Relaxed structures from a DFT study of an adatom of Ge on free-standing monolayer GeSe (puckered)

They can include metastable forms and reference structures, such as a clean host or a free molecule. Learned potentials proposed many of the starting structures, and made any amorphous part.

A slab (Ge51Se50), relaxed in HSE06:
101
Lattice="18.9911 0 0 0 23.0254 0 0 0 19" pbc="T T F"
Ge 0.025 22.991 7.421
Ge 11.439 13.71 7.547
Ge 11.306 0.01 7.648
Ge 15.171 0.054 7.611
Ge 3.813 4.599 7.647
Ge 7.552 4.562 7.632
Ge 11.31 4.574 7.586
Ge 15.085 4.7 7.564
Ge 18.983 4.68 7.617
Se 13.258 7.465 7.648
Ge 0.018 9.184 7.58
Ge 3.809 9.207 7.601
Ge 7.578 9.215 7.597
Ge 11.354 9.222 7.579
Ge 15.177 9.178 7.561
Se 9.549 11.993 7.644
Ge 15.212 13.71 7.559
Ge 7.651 13.809 7.618
Ge 18.989 13.779 7.624
Ge 7.658 18.318 7.64
Se 13.243 2.879 7.708
Se 17.018 3.007 7.686
Se 17.101 7.447 7.662
Se 1.919 7.457 7.716
Se 5.686 7.465 7.731
Se 9.459 7.478 7.69
Se 13.331 11.97 7.656
Se 17.108 11.996 7.684
Se 1.918 12.09 7.718
Se 5.714 12.101 7.706
Ge 3.829 13.848 7.661
Se 5.798 16.529 7.663
Se 1.906 16.562 7.744
Ge 0.069 18.325 7.687
Ge 11.447 18.423 7.667
Ge 15.236 18.437 7.68
Se 17.14 21.313 7.682
Se 13.285 21.355 7.734
Se 5.666 2.834 7.811
Se 9.433 2.822 7.764
Se 1.883 2.899 7.78
Se 9.601 16.648 7.751
Se 13.364 16.72 7.81
Se 17.097 16.679 7.798
Ge 3.876 18.288 7.772
Se 9.442 21.264 7.811
Ge 3.738 22.939 7.823
Ge 7.461 22.915 7.752
Se 5.587 21.177 8.003
Se 1.759 21.343 8.129
Se 18.837 0.827 9.829
Se 15.172 0.637 10.047
Se 11.356 5.186 10.028
Se 15.141 5.226 10.023
Se 0.014 9.738 10.038
Se 11.393 9.738 10.038
Se 15.197 9.694 10.025
Se 3.811 9.79 10.05
Se 7.599 9.793 10.048
Se 11.472 14.271 10.015
Se 15.202 14.259 10.026
Ge 17.291 20.593 10.017
Se 11.357 0.572 10.1
Ge 16.917 2.519 10.136
Se 3.783 5.174 10.1
Se 7.581 5.186 10.076
Se 18.968 5.212 10.067
Ge 9.474 6.926 10.148
Ge 13.23 6.952 10.107
Ge 17.055 6.95 10.126
Ge 13.305 11.439 10.125
Ge 17.089 11.443 10.141
Ge 9.507 11.523 10.114
Se 7.693 14.282 10.054
Se 18.965 14.288 10.089
Se 3.827 14.374 10.124
Se 7.68 18.83 10.116
Se 11.464 19.028 10.117
Se 15.251 19.157 10.144
Se 3.749 0.646 10.231
Se 7.555 0.556 10.18
Ge 9.442 2.291 10.231
Ge 13.229 2.331 10.168
Ge 1.936 2.446 10.234
Ge 1.894 6.931 10.177
Ge 5.696 6.917 10.188
Ge 1.902 11.5 10.164
Ge 5.715 11.537 10.157
Ge 1.901 16.044 10.204
Ge 9.555 15.986 10.198
Ge 13.333 15.989 10.229
Ge 17.077 15.993 10.238
Ge 5.702 16.189 10.161
Se 3.942 18.494 10.222
Se 18.971 18.814 10.193
Ge 13.276 20.848 10.2
Ge 5.701 2.331 10.285
Ge 9.478 20.655 10.258
Ge 5.629 20.353 10.423
Ge 1.602 20.8 10.614
Ge 18.516 22.124 11.579

A slab (Ge51Se50, charge -1, net moment 1 μB), relaxed in HSE06:
101
Lattice="18.9911 0 0 0 23.0254 0 0 0 19" pbc="T T F"
Ge 18.839 0.197 7.468
Se 1.693 21.548 7.639
Ge 18.875 18.136 7.85
Ge 15.104 0.037 7.901
Ge 3.877 22.926 7.898
Se 1.974 3.009 7.978
Se 17.047 3.018 8.046
Ge 7.594 4.611 8.03
Ge 11.309 4.636 8.019
Ge 0.012 4.723 7.958
Ge 3.903 4.702 7.972
Ge 15.106 4.734 8.009
Ge 15.191 9.161 8.048
Ge 15.142 18.26 8.02
Se 17.1 21.457 7.964
Ge 11.336 22.96 8.003
Se 5.711 2.886 8.116
Se 9.452 2.855 8.139
Se 13.233 2.953 8.09
Se 13.28 7.446 8.103
Se 17.129 7.443 8.106
Se 1.934 7.491 8.142
Ge 0.023 9.205 8.07
Ge 3.816 9.272 8.122
Ge 7.592 9.327 8.147
Ge 11.37 9.259 8.125
Se 9.52 11.97 8.136
Ge 11.436 13.66 8.093
Ge 15.181 13.68 8.089
Se 16.99 16.44 8.09
Se 13.263 16.529 8.149
Ge 7.6 18.171 8.138
Ge 11.34 18.219 8.066
Se 13.276 21.274 8.121
Ge 7.442 22.787 8.11
Se 5.714 7.554 8.197
Se 9.442 7.552 8.183
Se 13.334 11.906 8.191
Se 17.117 12.002 8.192
Ge 0.004 13.775 8.163
Se 9.458 21.207 8.19
Se 1.922 12.091 8.282
Se 5.641 12.132 8.278
Ge 7.593 13.835 8.255
Ge 3.791 13.91 8.254
Se 9.528 16.453 8.305
Se 5.699 16.58 8.338
Se 1.888 16.685 8.364
Se 5.562 21.029 8.412
Ge 3.526 18.7 8.794
Ge 1.767 20.47 9.898
Se 0.035 0.806 9.959
Se 18.81 18.869 10.232
Se 3.716 0.554 10.323
Se 11.378 0.573 10.44
Se 15.178 0.645 10.351
Ge 1.994 2.433 10.406
Se 0.029 5.154 10.425
Se 3.822 5.182 10.447
Se 15.175 18.884 10.439
Ge 17.239 20.799 10.41
Se 7.55 0.526 10.5
Ge 13.242 2.339 10.531
Ge 17 2.432 10.472
Se 7.582 5.172 10.484
Se 11.348 5.202 10.473
Se 15.176 5.179 10.474
Se 15.234 9.626 10.515
Se 0.011 9.703 10.539
Se 15.184 14.273 10.541
Se 11.432 18.922 10.49
Ge 5.65 2.245 10.554
Ge 9.453 2.263 10.584
Ge 1.919 6.901 10.582
Ge 5.712 6.918 10.625
Ge 9.461 6.932 10.619
Ge 13.247 6.945 10.557
Ge 17.103 6.889 10.557
Se 11.409 9.681 10.574
Se 3.785 9.757 10.585
Se 7.58 9.852 10.607
Ge 17.087 11.403 10.64
Ge 9.479 11.613 10.615
Se 11.507 14.183 10.559
Se 18.922 14.284 10.612
Ge 13.314 16.018 10.619
Ge 17.041 16.03 10.58
Se 7.735 18.847 10.595
Ge 9.548 20.633 10.643
Ge 13.345 20.614 10.573
Ge 13.312 11.357 10.652
Ge 1.885 11.47 10.708
Ge 5.673 11.55 10.716
Se 7.736 14.046 10.708
Se 3.749 14.452 10.721
Ge 9.543 15.813 10.767
Ge 1.794 16.074 10.807
Ge 5.675 16.249 10.786
Ge 5.746 20.376 10.93
Se 4.101 18.42 11.19
Ge 0.426 21.95 11.532

A slab (Ge51Se50, charge -1, net moment 1 μB), relaxed in HSE06:
101
Lattice="18.9911 0 0 0 23.0254 0 0 0 19" pbc="T T F"
Ge 0.026 4.545 7.37
Ge 0.02 13.811 7.412
Ge 3.826 13.817 7.403
Ge 15.206 13.819 7.397
Ge 7.622 13.864 7.395
Ge 11.404 13.865 7.393
Se 9.509 16.568 7.381
Ge 7.611 18.356 7.376
Ge 11.412 18.354 7.369
Ge 7.643 9.159 7.47
Ge 11.388 9.159 7.468
Ge 0.021 9.295 7.482
Ge 3.897 9.27 7.472
Ge 15.136 9.268 7.467
Se 1.919 12.073 7.514
Se 5.726 12.094 7.502
Se 9.513 12.126 7.492
Se 13.303 12.099 7.495
Se 17.113 12.074 7.512
Se 1.911 16.684 7.533
Se 5.668 16.658 7.464
Se 13.357 16.656 7.454
Se 17.119 16.687 7.528
Ge 0.021 18.44 7.504
Ge 3.804 18.431 7.461
Ge 15.222 18.43 7.455
Se 5.749 21.166 7.496
Se 9.514 21.18 7.523
Se 13.276 21.159 7.484
Ge 7.629 22.911 7.466
Ge 11.398 22.909 7.462
Ge 7.558 4.515 7.643
Ge 11.475 4.511 7.639
Se 1.965 7.585 7.62
Se 17.069 7.585 7.618
Se 9.515 2.839 7.723
Ge 3.775 4.539 7.695
Ge 15.257 4.541 7.689
Se 9.516 7.413 7.668
Se 5.731 7.469 7.665
Se 13.3 7.469 7.662
Se 1.89 21.264 7.679
Se 17.141 21.254 7.67
Ge 15.174 22.944 7.657
Ge 3.855 22.957 7.668
Ge 0.016 -0.001 7.779
Se 5.648 2.803 7.863
Se 13.387 2.8 7.855
Se 1.811 2.91 7.993
Se 17.224 2.916 7.99
Se 0.021 5.534 9.736
Se 7.612 14.414 9.841
Se 11.416 14.416 9.838
Se 15.212 14.372 9.846
Se 7.62 18.822 9.821
Se 11.408 18.816 9.813
Se 7.671 0.386 9.945
Se 11.364 0.386 9.941
Se 0.019 9.864 9.922
Se 3.847 9.864 9.916
Se 7.638 9.852 9.891
Se 11.394 9.855 9.887
Se 15.182 9.866 9.91
Se 0.018 14.374 9.866
Se 3.816 14.369 9.853
Ge 5.712 16.129 9.924
Ge 13.316 16.132 9.916
Ge 9.515 16.186 9.858
Se 3.838 18.941 9.923
Se 15.186 18.938 9.918
Ge 1.936 11.592 9.98
Ge 5.759 11.599 9.963
Ge 9.515 11.597 9.953
Ge 13.273 11.602 9.957
Ge 17.093 11.593 9.977
Ge 1.921 16.106 9.974
Ge 17.106 16.108 9.969
Se 0.018 18.897 9.968
Ge 9.518 20.508 9.974
Ge 5.716 20.72 9.972
Ge 13.314 20.723 9.963
Se 15.059 0.138 10.105
Se 3.968 0.159 10.116
Ge 9.518 2.128 10.138
Se 7.614 5.179 10.068
Se 11.421 5.175 10.064
Se 3.808 5.298 10.091
Se 15.226 5.296 10.087
Ge 9.519 6.893 10.139
Ge 5.763 6.96 10.139
Ge 13.271 6.957 10.136
Ge 2.029 7.15 10.084
Ge 17.003 7.149 10.082
Ge 1.929 20.646 10.109
Ge 17.094 20.641 10.102
Se 0.006 0.345 10.299
Ge 5.691 1.973 10.277
Ge 13.35 1.966 10.27
Ge 17.383 2.321 10.449
Ge 1.621 2.314 10.451
Ge 0.011 3.954 11.631

A slab (Ge51Se50, charge -1, net moment 1 μB), relaxed in HSE06:
101
Lattice="18.9911 0 0 0 23.0254 0 0 0 19" pbc="T T F"
Ge 0 9.213 7.435
Ge 3.806 9.221 7.423
Ge 15.186 9.221 7.423
Ge 7.605 9.263 7.411
Ge 11.386 9.263 7.411
Se 9.495 11.964 7.392
Ge 7.594 13.749 7.376
Ge 11.397 13.749 7.375
Ge 7.611 18.302 7.443
Ge 11.381 18.302 7.443
Ge 0 22.968 7.37
Ge 7.622 4.569 7.482
Ge 11.369 4.569 7.482
Ge 0 4.705 7.499
Ge 3.875 4.676 7.486
Ge 15.117 4.676 7.486
Se 1.899 7.476 7.537
Se 5.706 7.498 7.519
Se 9.495 7.524 7.51
Se 13.285 7.498 7.518
Se 17.092 7.476 7.537
Se 1.89 12.082 7.545
Se 5.651 12.051 7.471
Se 13.34 12.05 7.47
Se 17.102 12.082 7.545
Ge 0 13.84 7.514
Ge 3.786 13.824 7.462
Ge 15.205 13.824 7.462
Se 5.732 16.556 7.483
Se 9.496 16.572 7.509
Se 13.259 16.556 7.483
Se 1.942 2.992 7.628
Se 17.05 2.992 7.628
Ge 15.154 18.346 7.649
Ge 7.536 22.944 7.627
Ge 11.455 22.945 7.627
Se 9.495 2.823 7.668
Se 5.71 2.876 7.669
Se 13.281 2.876 7.669
Se 1.871 16.657 7.671
Se 17.121 16.656 7.67
Ge 3.837 18.347 7.65
Se 9.495 21.27 7.703
Ge 3.752 22.966 7.686
Ge 15.239 22.967 7.686
Ge 0 18.422 7.773
Se 5.627 21.23 7.841
Se 13.364 21.231 7.84
Se 1.789 21.336 7.989
Se 17.202 21.336 7.99
Se 0 0.928 9.736
Se 7.603 14.224 9.819
Se 11.388 14.224 9.819
Se 0 5.264 9.943
Se 3.828 5.263 9.932
Se 7.617 5.251 9.906
Se 11.374 5.251 9.905
Se 15.163 5.263 9.932
Se 0 9.777 9.889
Se 3.798 9.775 9.873
Se 7.593 9.816 9.856
Se 11.398 9.816 9.856
Se 15.193 9.775 9.873
Ge 5.695 11.534 9.934
Ge 13.296 11.534 9.934
Ge 9.496 11.585 9.87
Se 3.824 14.344 9.922
Se 15.167 14.343 9.922
Se 7.652 18.815 9.92
Se 11.34 18.815 9.92
Ge 1.919 6.991 10.002
Ge 5.739 6.998 9.979
Ge 9.495 6.994 9.971
Ge 13.252 6.998 9.979
Ge 17.073 6.992 10.002
Ge 1.903 11.511 9.988
Ge 17.088 11.511 9.988
Se 0 14.305 9.977
Ge 9.496 15.916 9.965
Ge 5.699 16.125 9.963
Ge 13.292 16.124 9.962
Se 7.592 0.572 10.054
Se 11.399 0.572 10.054
Se 3.786 0.692 10.085
Se 15.204 0.692 10.085
Ge 9.495 2.288 10.135
Ge 5.741 2.353 10.139
Ge 13.249 2.354 10.139
Ge 2.009 2.544 10.088
Ge 16.982 2.544 10.088
Ge 1.915 16.05 10.105
Ge 17.075 16.05 10.104
Se 3.952 18.578 10.096
Se 15.039 18.578 10.095
Ge 9.496 20.558 10.117
Se 0 18.769 10.294
Ge 5.67 20.398 10.255
Ge 13.323 20.399 10.254
Ge 1.617 20.74 10.447
Ge 17.374 20.74 10.449
Ge 0.001 22.372 11.63

A slab (Ge51Se50, charge -2), relaxed in HSE06:
101
Lattice="18.9911 0 0 0 23.0254 0 0 0 19" pbc="T T F"
Ge 0.062 0.329 7.472
Se 17.297 21.592 7.714
Ge 3.903 0.04 7.936
Se 16.969 3.05 8.001
Se 1.933 3.095 8.006
Ge 11.346 4.586 8.041
Ge 7.68 4.668 8.037
Ge 15.034 4.725 7.987
Ge 3.888 4.8 8.012
Ge 18.935 4.768 7.953
Ge 0.213 18.147 7.974
Se 1.83 21.629 7.967
Ge 15.088 22.916 7.964
Se 13.241 2.883 8.142
Se 5.754 3.013 8.117
Se 1.842 7.462 8.089
Se 5.712 7.516 8.089
Se 17.045 7.51 8.111
Ge 3.787 9.205 8.069
Ge 18.955 9.226 8.074
Ge 15.148 9.271 8.111
Se 9.521 11.946 8.111
Ge 7.503 22.821 8.146
Se 9.482 2.835 8.187
Se 13.261 7.548 8.168
Se 9.549 7.624 8.177
Ge 7.638 9.355 8.168
Ge 11.408 9.383 8.155
Se 5.636 11.891 8.221
Se 1.88 12.056 8.249
Ge 7.578 13.626 8.158
Ge 3.836 13.729 8.225
Ge 18.973 13.793 8.249
Se 1.991 16.333 8.19
Se 5.735 16.522 8.227
Ge 11.351 18.111 8.234
Ge 7.638 18.232 8.237
Ge 11.478 22.776 8.189
Se 17.058 12.086 8.304
Se 13.387 12.204 8.298
Ge 11.444 13.912 8.323
Ge 15.236 13.958 8.316
Se 9.467 21.172 8.314
Se 9.417 16.423 8.435
Se 13.242 16.507 8.392
Ge 3.798 18.197 8.378
Se 5.552 21.143 8.366
Se 17.147 16.786 8.513
Se 13.374 21.038 8.488
Ge 15.629 18.863 8.929
Se 18.934 0.908 9.966
Ge 17.44 20.48 9.996
Se 0.396 18.924 10.323
Se 15.244 0.584 10.372
Se 3.77 0.757 10.364
Ge 1.952 2.543 10.438
Ge 16.966 2.474 10.438
Se 18.935 5.187 10.418
Ge 1.937 20.977 10.417
Se 7.54 0.583 10.534
Se 3.809 5.244 10.473
Se 11.375 5.198 10.477
Se 15.136 5.218 10.452
Se 7.636 5.282 10.477
Ge 1.867 6.93 10.54
Ge 5.74 7.029 10.54
Se 3.728 9.623 10.539
Se 18.967 9.701 10.548
Se 11.394 0.549 10.567
Ge 9.478 2.265 10.634
Ge 13.308 2.262 10.584
Ge 5.715 2.404 10.561
Ge 17.043 6.93 10.554
Ge 9.53 6.995 10.607
Ge 13.244 6.951 10.598
Se 7.585 9.703 10.621
Se 15.194 9.729 10.573
Se 11.443 9.877 10.607
Ge 9.533 11.7 10.596
Se 7.513 14.011 10.609
Ge 1.889 11.403 10.678
Ge 5.679 11.368 10.68
Ge 17.084 11.453 10.717
Ge 13.337 11.554 10.725
Se 0.018 14.221 10.705
Se 3.831 14.286 10.685
Ge 1.921 15.975 10.681
Ge 5.669 16.112 10.724
Se 11.231 18.822 10.685
Se 7.534 18.913 10.667
Se 11.284 14.011 10.786
Se 15.265 14.488 10.789
Ge 13.333 16.275 10.838
Se 3.936 18.331 10.848
Ge 5.389 20.406 10.824
Ge 9.413 20.606 10.768
Ge 9.387 15.695 10.877
Ge 17.231 16.083 10.929
Ge 13.194 20.381 11.003
Se 14.868 18.458 11.257
Ge 18.817 22.007 11.528

A slab (Ge51Se50, charge -2), relaxed in HSE06:
101
Lattice="18.9911 0 0 0 23.0254 0 0 0 19" pbc="T T F"
Ge 0.017 9.193 7.236
Ge 3.795 9.201 7.243
Ge 7.554 9.22 7.239
Ge 11.348 9.216 7.223
Ge 15.198 9.206 7.236
Se 9.517 12.039 7.25
Ge 11.417 13.781 7.221
Ge 3.767 4.485 7.31
Ge 0.075 4.595 7.263
Ge 15.141 4.616 7.329
Se 13.271 7.487 7.328
Se 5.663 12.141 7.32
Se 13.337 12.061 7.299
Ge 7.611 13.834 7.257
Ge 15.212 13.825 7.294
Ge 3.794 13.909 7.343
Se 1.883 2.922 7.366
Ge 7.476 4.411 7.422
Ge 11.33 4.531 7.369
Se 1.907 7.463 7.356
Se 5.679 7.486 7.403
Se 9.444 7.481 7.359
Se 17.098 7.485 7.363
Se 17.115 12.105 7.364
Se 1.897 12.16 7.389
Ge -0.001 13.889 7.374
Se 5.755 16.614 7.384
Se 9.551 16.64 7.4
Se 13.318 16.663 7.433
Ge 7.641 18.362 7.389
Ge 11.429 18.388 7.407
Se 17.046 2.927 7.522
Ge 0.099 22.964 7.518
Se 9.455 2.78 7.613
Se 13.26 2.855 7.57
Se 1.858 16.734 7.607
Se 17.125 16.747 7.611
Ge 3.843 18.402 7.605
Ge 15.201 18.46 7.578
Ge 11.437 22.988 7.59
Se 5.616 2.682 7.726
Se 9.512 21.284 7.689
Ge 7.539 22.965 7.66
Ge 15.286 23.009 7.653
Ge 18.988 18.527 7.802
Se 5.651 21.238 7.825
Se 13.362 21.296 7.762
Se 17.206 21.342 7.959
Ge 3.72 22.982 7.958
Se 1.808 21.307 8.276
Se 0.011 5.23 9.742
Se 0.011 9.794 9.689
Se 3.795 9.82 9.685
Se 7.584 9.847 9.671
Se 11.381 9.797 9.659
Se 15.193 9.776 9.682
Ge 9.488 11.577 9.714
Se 7.643 14.268 9.697
Se 11.429 14.267 9.678
Se 18.922 1.003 9.827
Se 3.764 5.21 9.769
Se 7.553 5.217 9.802
Se 11.354 5.27 9.77
Se 15.162 5.285 9.754
Ge 1.902 6.936 9.838
Ge 9.43 6.966 9.823
Ge 13.256 7.01 9.791
Ge 17.136 6.959 9.833
Ge 1.899 11.534 9.821
Ge 13.292 11.508 9.755
Ge 17.098 11.507 9.802
Ge 5.687 11.567 9.769
Se 15.179 14.307 9.758
Se 18.979 14.331 9.845
Se 3.829 14.385 9.808
Ge 9.521 15.966 9.842
Ge 5.629 6.929 9.873
Ge 13.302 16.061 9.869
Ge 5.699 16.184 9.86
Se 7.703 18.785 9.869
Se 11.404 18.843 9.887
Se 11.403 0.6 10.018
Se 15.195 0.739 10.047
Ge 16.964 2.633 10.006
Ge 1.912 16.076 10.017
Ge 17.063 16.051 10.014
Se 3.983 18.557 10.049
Se 15.13 18.797 10.024
Se 7.629 0.571 10.097
Ge 9.495 2.31 10.091
Ge 13.251 2.385 10.054
Ge 9.526 20.551 10.088
Ge 5.68 2.268 10.224
Ge 5.711 20.378 10.221
Ge 13.324 20.525 10.173
Se 18.958 18.768 10.319
Se 3.997 0.339 10.399
Ge 17.33 20.703 10.459
Ge 1.653 20.747 10.718
Ge 1.875 1.298 11.475
Ge 0.087 22.477 11.779

A slab (Ge51Se50, charge -1, net moment 1 μB), relaxed in HSE06:
101
Lattice="18.9911 0 0 0 23.0254 0 0 0 19" pbc="T T F"
Ge 0.161 0.202 7.465
Se 17.305 21.555 7.641
Ge 3.893 0.046 7.905
Ge 18.985 4.741 7.942
Ge 0.122 18.159 7.868
Ge 15.122 22.937 7.896
Se 1.949 3.035 8.033
Se 17.022 3.028 7.959
Ge 11.399 4.624 8.013
Ge 7.686 4.651 8.008
Ge 15.09 4.717 7.951
Ge 3.89 4.75 7.997
Ge 3.805 9.184 8.045
Ge 3.854 18.283 8.039
Se 1.898 21.462 7.974
Ge 7.657 22.972 8.007
Se 9.542 2.87 8.129
Se 13.284 2.899 8.1
Se 5.762 2.968 8.082
Se 1.868 7.465 8.094
Se 5.715 7.469 8.097
Se 17.062 7.513 8.124
Ge 18.973 9.226 8.058
Ge 7.622 9.279 8.119
Ge 11.401 9.348 8.137
Ge 15.179 9.294 8.108
Se 9.472 11.994 8.138
Ge 3.813 13.702 8.096
Ge 7.556 13.684 8.105
Se 2.007 16.462 8.104
Ge 7.652 18.239 8.082
Ge 11.393 18.186 8.144
Se 5.719 21.285 8.134
Ge 11.551 22.802 8.106
Se 9.551 7.573 8.171
Se 13.28 7.577 8.178
Se 5.661 11.928 8.196
Se 1.878 12.025 8.193
Ge 0.001 13.799 8.164
Se 5.731 16.548 8.169
Se 9.536 21.221 8.199
Se 17.074 12.115 8.276
Se 13.351 12.155 8.274
Ge 11.398 13.857 8.262
Ge 15.203 13.932 8.253
Se 9.464 16.47 8.316
Se 13.29 16.59 8.342
Se 17.108 16.702 8.368
Se 13.432 21.046 8.41
Ge 15.47 18.719 8.794
Ge 17.225 20.489 9.906
Se 18.961 0.829 9.951
Se 15.281 0.577 10.317
Se 0.177 18.887 10.254
Se 7.618 0.596 10.44
Se 3.816 0.669 10.35
Ge 17.002 2.458 10.389
Se 15.172 5.2 10.425
Se 18.965 5.175 10.408
Ge 1.751 20.819 10.425
Se 11.446 0.547 10.495
Ge 13.344 2.266 10.541
Ge 5.753 2.362 10.525
Ge 1.994 2.456 10.461
Se 3.818 5.2 10.461
Se 7.647 5.22 10.462
Se 11.414 5.191 10.466
Ge 1.89 6.909 10.544
Ge 5.748 6.962 10.549
Se 3.759 9.644 10.513
Se 18.982 9.72 10.528
Se 3.807 14.288 10.55
Se 3.82 18.906 10.457
Se 7.567 18.939 10.506
Ge 9.544 2.284 10.576
Ge 13.284 6.937 10.605
Ge 17.073 6.921 10.563
Ge 9.535 6.95 10.606
Se 7.587 9.699 10.57
Se 15.21 9.773 10.572
Se 11.416 9.865 10.598
Ge 1.905 11.421 10.638
Ge 9.517 11.624 10.616
Se 7.488 14.198 10.573
Se 0.071 14.302 10.615
Ge 1.952 16.047 10.593
Ge 5.68 16.029 10.638
Se 11.263 18.864 10.599
Ge 5.654 20.632 10.589
Ge 5.681 11.374 10.655
Ge 17.109 11.488 10.701
Ge 13.324 11.566 10.71
Se 11.257 14.059 10.717
Se 15.244 14.465 10.722
Ge 9.451 20.65 10.654
Ge 9.453 15.829 10.777
Ge 17.197 16.09 10.811
Ge 13.322 16.264 10.789
Ge 13.25 20.395 10.932
Se 14.893 18.439 11.192
Ge 18.559 21.984 11.535

A slab (Ge51Se50, charge +2), relaxed in rev-vdW-DF2:
101
Lattice="19.7983 0 0 0 21.4263 0 0 0 19" pbc="T T F"
Se 17.817 2.694 7.478
Se 17.818 6.891 7.547
Ge 3.973 0.106 7.644
Ge 7.918 0.061 7.629
Ge 11.864 0.106 7.644
Ge 15.858 0.069 7.568
Ge 19.777 0.068 7.568
Se 1.976 2.6 7.625
Se 5.944 2.591 7.583
Se 9.892 2.591 7.582
Se 13.86 2.6 7.626
Ge 0.033 4.429 7.597
Ge 3.983 4.355 7.632
Ge 7.918 4.356 7.629
Ge 11.854 4.354 7.629
Ge 15.803 4.429 7.596
Se 5.937 6.84 7.576
Se 9.9 6.84 7.574
Se 1.996 6.878 7.563
Se 13.841 6.878 7.56
Ge 0.008 8.648 7.607
Ge 3.965 8.634 7.628
Ge 7.918 8.604 7.639
Ge 11.872 8.634 7.625
Ge 15.83 8.648 7.605
Se 2.007 11.137 7.575
Se 5.963 11.136 7.612
Se 9.875 11.137 7.611
Se 13.83 11.138 7.573
Se 17.818 11.128 7.565
Ge 0.009 12.878 7.609
Ge 3.985 12.89 7.632
Ge 7.918 12.913 7.642
Ge 11.852 12.89 7.63
Ge 15.829 12.878 7.608
Se 1.994 15.414 7.602
Se 13.843 15.416 7.601
Se 17.818 15.401 7.573
Se 5.935 15.469 7.626
Se 9.902 15.469 7.624
Ge 0.034 17.116 7.578
Ge 15.805 17.117 7.577
Ge 3.972 17.215 7.638
Ge 11.864 17.216 7.637
Se 5.922 19.746 7.612
Se 9.915 19.747 7.611
Se 17.817 19.74 7.553
Se 1.957 19.777 7.608
Se 13.881 19.778 7.608
Ge 7.918 17.225 7.651
Ge 17.818 19.021 9.909
Ge 17.817 2.523 9.969
Se 15.919 0.558 10.109
Se 19.716 0.556 10.109
Ge 5.983 2.226 10.108
Ge 9.855 2.226 10.108
Ge 2.171 2.417 10.14
Ge 13.664 2.418 10.141
Se 15.846 4.785 10.127
Se 19.789 4.785 10.128
Ge 1.982 6.537 10.082
Ge 5.966 6.501 10.09
Ge 9.871 6.501 10.088
Ge 13.855 6.537 10.079
Ge 17.817 6.577 10.072
Se 0.009 9.005 10.135
Se 15.828 9.005 10.134
Ge 5.944 10.743 10.132
Ge 9.894 10.743 10.13
Ge 1.988 10.766 10.1
Ge 13.849 10.766 10.098
Ge 17.817 10.76 10.09
Se 0.007 13.253 10.138
Se 15.83 13.253 10.137
Ge 1.998 14.993 10.124
Ge 13.839 14.993 10.122
Ge 17.817 14.988 10.103
Ge 5.948 15.063 10.145
Ge 9.889 15.063 10.144
Se 0.002 17.553 10.142
Se 15.836 17.554 10.142
Ge 2.013 19.414 10.118
Ge 5.947 19.364 10.135
Ge 9.89 19.364 10.133
Ge 13.824 19.414 10.118
Se 7.919 0.445 10.156
Se 3.964 0.506 10.179
Se 11.873 0.506 10.178
Se 3.941 4.711 10.174
Se 7.918 4.741 10.165
Se 11.896 4.713 10.171
Se 3.967 9.002 10.156
Se 7.919 8.958 10.173
Se 11.87 9.001 10.153
Se 3.973 13.278 10.162
Se 7.919 13.315 10.167
Se 11.864 13.279 10.16
Se 3.929 17.631 10.161
Se 7.918 17.606 10.177
Se 11.908 17.63 10.16
Ge 17.817 20.993 11.522

A slab (Ge51Se50, charge +1, net moment 1 μB), relaxed in rev-vdW-DF2:
101
Lattice="19.7983 0 0 0 21.4263 0 0 0 19" pbc="T T F"
Ge 0.002 0.025 7.41
Se 13.818 6.874 7.541
Se 17.808 6.871 7.535
Se 2.004 11.119 7.537
Se 13.828 11.13 7.546
Se 17.807 11.115 7.53
Se 2.022 15.352 7.524
Se 17.793 15.372 7.541
Ge 0.033 17.04 7.508
Se 5.933 2.547 7.643
Se 9.889 2.537 7.625
Se 1.999 2.637 7.634
Se 13.848 2.56 7.609
Se 17.764 2.691 7.58
Ge 11.849 4.313 7.64
Ge 4.001 4.364 7.645
Ge 15.762 4.412 7.603
Ge 19.791 4.413 7.644
Se 5.959 6.846 7.573
Se 9.887 6.829 7.573
Se 1.999 6.866 7.555
Ge 0.005 8.623 7.591
Ge 3.984 8.617 7.611
Ge 7.936 8.605 7.621
Ge 11.835 8.625 7.613
Ge 15.808 8.624 7.592
Se 5.981 11.137 7.566
Se 9.906 11.154 7.581
Ge 0.01 12.856 7.582
Ge 3.997 12.874 7.607
Ge 7.929 12.925 7.64
Ge 11.869 12.904 7.625
Ge 15.821 12.865 7.593
Se 5.951 15.435 7.591
Se 9.92 15.481 7.622
Se 13.879 15.467 7.638
Se 9.889 19.716 7.643
Se 13.889 19.757 7.63
Se 17.88 19.75 7.633
Ge 7.885 0.036 7.71
Ge 3.931 0.069 7.739
Ge 11.86 0.064 7.685
Ge 15.816 0.129 7.675
Ge 7.915 4.305 7.661
Ge 3.987 17.173 7.706
Ge 7.93 17.216 7.68
Ge 11.882 17.242 7.683
Ge 15.84 17.174 7.655
Se 5.887 19.715 7.691
Se 1.886 19.746 7.777
Se 19.733 0.766 9.883
Ge 2.004 14.956 10.047
Ge 17.964 19.095 10.009
Ge 9.885 2.182 10.149
Ge 13.841 2.217 10.139
Ge 2.134 2.395 10.144
Ge 17.646 2.431 10.089
Se 15.803 4.783 10.13
Ge 1.976 6.536 10.081
Ge 5.977 6.498 10.094
Ge 9.897 6.477 10.098
Ge 13.803 6.525 10.062
Ge 17.797 6.551 10.062
Se 0.003 8.993 10.114
Se 3.978 9.005 10.13
Se 7.929 8.993 10.144
Se 11.859 9.001 10.138
Se 15.821 8.999 10.114
Ge 17.811 10.746 10.053
Ge 1.99 10.751 10.061
Ge 5.955 10.759 10.087
Ge 9.888 10.762 10.102
Ge 13.843 10.752 10.069
Se 0.002 13.217 10.107
Se 3.984 13.241 10.134
Se 15.82 13.223 10.124
Ge 17.814 14.943 10.066
Ge 13.866 15.01 10.145
Ge 5.918 15.065 10.113
Ge 9.899 15.051 10.136
Se 0.008 17.322 10.066
Ge 13.848 19.418 10.144
Se 7.914 0.423 10.227
Se 11.885 0.424 10.21
Se 3.926 0.471 10.245
Se 15.86 0.487 10.179
Ge 5.953 2.201 10.171
Se 3.965 4.749 10.171
Se 7.921 4.716 10.177
Se 11.87 4.724 10.152
Se 19.784 4.794 10.153
Se 7.938 13.302 10.157
Se 11.893 13.293 10.155
Se 3.976 17.455 10.245
Se 7.917 17.563 10.209
Se 11.92 17.618 10.203
Se 15.925 17.626 10.22
Ge 5.912 19.273 10.206
Ge 9.896 19.342 10.162
Ge 1.816 19.208 10.255
Ge 19.496 20.45 11.59
